Relaxed structures: Fm-3m Yb(111) on R-3m YOF(0001)

1 cell of Yb(111) on 1 of YOF(0001), with [1-10] along [1-210]; the film is strained by +0.1% and +0.1% in the plane and +0.0% along its normal. The learned potential PET-MAD placed the film on the substrate, for up to three pairs of terminations. DFT then relaxed up to 6 Å on each side of the interface, with the rest of the substrate held and the rest of the film rigid, and the same atoms of each slab alone.

The interface (F6O6Y6Yb4), relaxed in r2SCAN+rVV10:
22
Lattice="3.786 0 0 -1.893 3.2788 0 0 0 43.2" pbc="T T F"
F 1.896 1.097 6.864
Y 0 2.186 7.926
O 0.002 0 8.497
O 0.001 2.186 10.182
Y 3.785 0.001 10.745
F 1.893 1.093 11.804
F 0 0 13.16
Y 1.893 1.093 14.207
O 0 2.186 14.762
O 1.893 1.093 16.479
Y 0 2.186 17.035
F 0 0 18.081
F 0.001 2.191 19.453
Y 0.001 0.008 20.505
O 1.894 1.101 21.067
O 0.001 0.011 22.774
Y 1.894 1.105 23.341
F 0.003 2.199 24.416
Yb 0.015 2.214 26.734
Yb 1.894 1.122 29.662
Yb 0.019 0.05 32.617
Yb 0.016 2.245 35.776

The strained slab of Fm-3m Yb(111) alone (Yb4), relaxed in r2SCAN+rVV10:
4
Lattice="3.786 0 0 -1.893 3.2788 0 0 0 23.04" pbc="T T F"
Yb 0.002 2.311 7.242
Yb 1.901 1.216 10.155
Yb 0.014 0.12 13.128
Yb 0.01 2.315 16.286
